Relaxed structures: WS2 on WSTe

In the stack, the two sheets are strained by up to about 3% to share a cell.

The stack (S38Te12W25), relaxed in r2SCAN+rVV10:
75
Lattice="11.5233 0 0 -5.7616 9.9794 0 0 0 24.1865" pbc="T T F"
S 1.921 0 6.991
S 7.682 0 6.991
S -0.96 1.663 6.99
S 4.801 1.663 6.991
S 1.921 3.326 6.991
S 7.682 3.327 6.991
S -0.96 4.99 6.991
S 4.802 4.99 6.991
S -3.841 6.653 6.991
S 1.921 6.653 6.991
S -0.96 8.316 6.991
S 4.801 8.316 6.991
W 0 -0.001 8.473
W 5.761 0 8.475
W 2.882 1.663 8.475
W 8.642 1.664 8.474
W 0.001 3.327 8.474
W 5.762 3.327 8.476
W -2.88 4.99 8.475
W 2.881 4.99 8.475
W 0 6.653 8.475
W 5.761 6.653 8.476
W -2.881 8.315 8.475
W 2.88 8.316 8.475
Te 7.68 0.002 10.381
Te -0.96 1.665 10.376
Te 4.802 1.662 10.383
Te 1.923 3.325 10.38
Te 7.683 3.329 10.382
Te -0.957 4.991 10.381
Te 4.801 4.989 10.383
Te -3.842 6.653 10.383
Te 1.92 6.654 10.383
Te -0.96 8.315 10.383
Te 4.798 8.316 10.38
Te -3.842 9.976 10.379
S 2.083 0.686 14.072
S 10.503 1.449 14.075
S 7.4 2.215 14.068
S 4.298 2.987 14.066
S 1.194 3.754 14.07
S -1.909 4.519 14.068
S 6.515 5.287 14.066
S 3.414 6.054 14.066
S 0.309 6.823 14.065
S -2.792 7.592 14.065
S 5.631 8.358 14.07
S 2.529 9.123 14.068
S -0.575 9.895 14.064
W 0.31 0.17 15.626
W 8.73 0.937 15.624
W 5.628 1.705 15.623
W 2.526 2.474 15.624
W -0.577 3.24 15.625
W 7.844 4.007 15.624
W 4.742 4.776 15.623
W 1.639 5.544 15.623
W -1.463 6.311 15.622
W 6.959 7.078 15.623
W 3.856 7.846 15.624
W 0.753 8.614 15.623
W -2.349 9.383 15.623
S 2.082 0.682 17.18
S 10.503 1.449 17.18
S 7.402 2.217 17.179
S 4.299 2.985 17.179
S 1.197 3.752 17.179
S -1.906 4.519 17.179
S 6.514 5.286 17.179
S 3.412 6.055 17.179
S 0.31 6.823 17.179
S -2.792 7.591 17.178
S 5.628 8.358 17.179
S 2.526 9.127 17.179
S -0.576 9.894 17.178
